Relaxed structures: SrHgPBr

In SrHgPBr, every Br atom was replaced by Cl or I. Each began in the structure of SrHgPBr, and the atoms and the lattice relaxed within its symmetry.

SrHgPI (Pmm2), held on the lattice of SrHgPBr, relaxed in PBE:
{"group": "Pmm2", "cell": {"a": 4.54, "b": 6.102, "c": 4.609}, "sites": [["Hg", "1d", 0.5, 0.5, 0.2213], ["I", "1c", 0.5, 0, 0.8112], ["P", "1b", 0, 0.5, 0.4203], ["Sr", "1a", 0, 0, 0.311]]}
